Relaxed crystal structures

InAlN2 (Pmc21), relaxed in r2SCAN+rVV10:
{"group": "Pmc2_1", "cell": {"a": 3.287, "b": 5.76, "c": 5.362}, "sites": [["In", "2a", 0, 0.1761, 0], ["Al", "2b", 0.5, 0.3392, 0.4986], ["N", "2a", 0, 0.1891, 0.5938], ["N", "2b", 0.5, 0.3659, 0.1486]]}

MgIn2N2 (P63/mmc), relaxed in r2SCAN+rVV10:
{"group": "P6_3/mmc", "cell": {"a": 3.293, "c": 15.331}, "sites": [["Mg", "2a", 0, 0, 0], ["In", "4f", "1/3", "2/3", 0.659], ["N", "4f", "1/3", "2/3", 0.0846]]}
